Relaxed structures from a DFT study of the etch step (*NH)2(*O)Si(OH) + HF(g) + NH3(g) → (*NH)(*O)SiF(OH) + *NH2 + NH3(g) (HF breaking the Si-N back bond, with NH3 as the proton's relay) on amorphous Si2N2O with 1.7 NH2, 3.4 OH and 3.4 NH per nm²

They can include metastable forms, forms that only their symmetry keeps from distorting, and reference structures, such as a clean host or a free molecule. Many lattices were held, and may come from another functional. Learned potentials proposed many of the starting structures, and made any amorphous part.

A slab (1 F, 25 H, 38 N, 18 O and 35 Si atoms), relaxed in r2SCAN+rVV10 with the first 43 atoms held:
117
Lattice="10.922 0 0 0.0679 10.7905 0 0 0 27.5" pbc="T T F"
H 0.708 9.594 6
H 10.115 7.177 6.79
N 0.896 10.101 6.853
H 7.608 5.787 6.981
H 4.85 7.588 7.139
H 3.106 3.447 7.18
H 0.412 4.178 7.15
H 6.426 8.573 7.28
H 3.903 5.499 7.486
H 7.761 3.693 7.649
O 9.733 1.228 7.785
H 4.053 0.94 7.923
N 7.094 8.241 7.956
Si 10.594 10.637 7.956
N 2.712 3.195 8.079
Si 4.576 6.609 8.206
Si 7.427 6.565 8.23
Si 10.137 7.73 8.165
N 9.49 9.339 8.226
N 7.232 0.273 8.261
Si 1.631 9.395 8.302
H 3.095 9.39 8.338
N 7.762 3.068 8.436
Si 1.142 3.917 8.402
H 6.286 0.528 8.525
Si 8.35 1.5 8.583
N 0.922 7.84 8.628
Si 3.59 1.934 8.909
Si 7.85 9.495 8.861
N 6.018 6.035 9.082
N 8.939 6.819 9.06
N 0.775 10.541 9.269
N 3.588 7.161 9.469
O 0.424 2.97 9.571
N 1.164 5.246 9.554
Si 1.85 6.815 9.665
O 4.874 2.335 9.835
O 2.588 1.441 10.069
Si 8.107 3.356 10.133
N 8.503 1.684 10.304
N 9.365 4.446 10.44
Si 9.002 6.091 10.548
Si 0.161 4.258 10.594
Si 1.464 0.43 10.612
N 7.652 9.67 10.615
Si 6.156 5.461 10.714
N 6.689 3.831 10.953
Si 3.838 7.165 11.189
Si 7.772 0.546 11.263
Si 5.571 2.568 11.286
N 7.503 6.339 11.334
O 10.331 6.599 11.309
O 2.445 10.013 11.277
N 2.105 7.235 11.352
O 4.788 5.871 11.486
N 0.444 1.021 11.902
N 6.279 1.125 11.984
Si 1.804 8.753 12.075
N 0.137 9.078 12.098
O 4.411 8.349 12.153
O 4.571 3.363 12.261
Si 7.957 9.228 12.325
N 0.379 4.006 12.35
N 8.81 10.735 12.539
Si 10.41 7.617 12.587
Si 10.473 10.59 12.691
Si 0.817 2.41 12.88
Si 7.934 6.448 12.972
N 8.804 7.92 12.967
N 2.436 2.276 13.334
N 6.634 9.357 13.426
Si 5.918 0.197 13.465
Si 3.693 3.381 13.588
Si 10.631 5.045 13.722
N 8.887 5.178 13.656
N 0.336 6.692 13.742
N 2.334 8.611 13.721
Si 3.997 8.985 13.657
N 4.291 10.702 13.706
O 3.366 4.869 14.142
N 6.767 6.465 14.194
O 10.918 2.114 14.289
O 10.727 10.422 14.32
Si 3.239 1.142 14.391
O 6.588 1.011 14.737
Si 6.459 8.114 14.708
N 4.371 2.413 14.837
O 6.802 3.699 14.753
Si 1.428 7.57 14.77
Si 7.636 5.092 14.89
N 4.804 8.321 14.996
Si 0.347 0.827 15.235
Si 5.991 2.412 15.331
N 0.087 4.55 15.308
N 2.032 0.636 15.491
H 0.249 3.597 15.574
H 4.298 7.677 15.588
H 10.857 8.989 15.551
Si 3.306 5.2 15.737
H 0.66 5.184 15.842
N 2.411 6.632 15.844
O 0.6 8.393 15.924
O 7.415 8.416 15.996
H 2.314 10.653 16.113
H 7.891 7.626 16.302
F 2.558 4.036 16.539
O 4.749 5.332 16.473
N 8.214 5.434 16.459
H 9.187 5.169 16.595
H 9.599 0.581 16.656
O 10.516 0.877 16.67
H 5.102 4.498 16.844
H 2.26 6.968 16.79
N 6.049 2.608 17.042
H 7.647 5.224 17.268
H 6.963 2.658 17.476
H 5.458 1.995 17.59

A slab (1 F, 25 H, 38 N, 18 O and 35 Si atoms), relaxed in r2SCAN+rVV10 with the first 43 atoms held:
117
Lattice="10.922 0 0 0.0679 10.7905 0 0 0 27.5" pbc="T T F"
H 0.708 9.594 6
H 10.115 7.177 6.79
N 0.896 10.101 6.853
H 7.609 5.787 6.981
H 4.85 7.588 7.139
H 3.106 3.447 7.18
H 0.412 4.178 7.151
H 6.426 8.573 7.28
H 3.903 5.499 7.486
H 7.761 3.693 7.649
O 9.733 1.228 7.785
H 4.053 0.94 7.923
N 7.094 8.241 7.956
Si 10.594 10.637 7.956
N 2.712 3.195 8.079
Si 4.576 6.609 8.206
Si 7.427 6.565 8.23
Si 10.137 7.73 8.165
N 9.49 9.339 8.226
N 7.232 0.273 8.261
Si 1.631 9.395 8.302
H 3.095 9.39 8.338
N 7.762 3.069 8.437
Si 1.142 3.917 8.402
H 6.286 0.528 8.525
Si 8.35 1.501 8.583
N 0.922 7.84 8.628
Si 3.59 1.934 8.909
Si 7.85 9.495 8.861
N 6.018 6.035 9.082
N 8.939 6.819 9.06
N 0.775 10.541 9.269
N 3.588 7.161 9.469
O 0.424 2.97 9.571
N 1.164 5.246 9.554
Si 1.85 6.815 9.665
O 4.874 2.335 9.835
O 2.588 1.441 10.069
Si 8.107 3.356 10.133
N 8.503 1.684 10.305
N 9.365 4.446 10.44
Si 9.002 6.091 10.548
Si 0.161 4.258 10.594
Si 1.465 0.428 10.612
N 7.654 9.672 10.614
Si 6.158 5.464 10.717
N 6.69 3.833 10.952
Si 3.836 7.163 11.188
Si 7.774 0.548 11.268
Si 5.57 2.572 11.285
N 7.503 6.342 11.344
O 10.332 6.604 11.303
O 2.447 10.011 11.275
N 2.104 7.235 11.351
O 4.791 5.874 11.491
N 0.446 1.018 11.902
N 6.281 1.131 11.992
Si 1.805 8.753 12.075
N 0.14 9.081 12.108
O 4.56 3.37 12.245
O 4.41 8.347 12.15
N 0.39 4.005 12.343
Si 7.961 9.224 12.317
N 8.81 10.734 12.543
Si 10.415 7.615 12.586
Si 10.475 10.593 12.701
Si 0.827 2.41 12.871
Si 7.951 6.446 12.983
N 8.81 7.922 12.967
N 2.442 2.271 13.332
N 6.632 9.35 13.411
Si 5.914 0.191 13.462
Si 3.7 3.377 13.584
N 8.898 5.163 13.635
Si 10.639 5.037 13.717
N 0.336 6.688 13.741
N 2.332 8.607 13.719
Si 3.992 8.979 13.652
N 4.291 10.691 13.702
O 3.365 4.863 14.139
N 6.814 6.474 14.241
O 10.924 2.123 14.277
O 10.718 10.438 14.335
Si 3.248 1.139 14.386
O 6.818 3.67 14.638
Si 6.454 8.113 14.693
O 6.581 0.97 14.766
N 4.394 2.399 14.815
Si 1.425 7.567 14.769
Si 7.651 5.054 14.884
N 4.8 8.305 14.988
Si 0.36 0.848 15.234
Si 6.02 2.417 15.311
N 0.101 4.535 15.299
N 2.041 0.628 15.483
H 10.866 9.004 15.544
H 0.33 3.598 15.566
H 4.297 7.645 15.566
Si 3.3 5.196 15.734
N 2.405 6.628 15.841
H 0.6 5.21 15.859
O 0.603 8.401 15.918
O 7.42 8.419 15.985
H 2.316 10.631 16.09
H 7.406 9.334 16.283
F 2.564 4.023 16.531
N 8.132 5.163 16.519
O 4.74 5.361 16.457
H 9.119 4.93 16.619
H 9.595 0.955 16.666
O 10.557 0.951 16.681
H 5.143 4.543 16.814
H 2.267 6.971 16.787
H 7.977 6.08 16.926
N 6.168 2.699 16.987
H 6.977 3.215 17.317
H 5.78 2.086 17.688
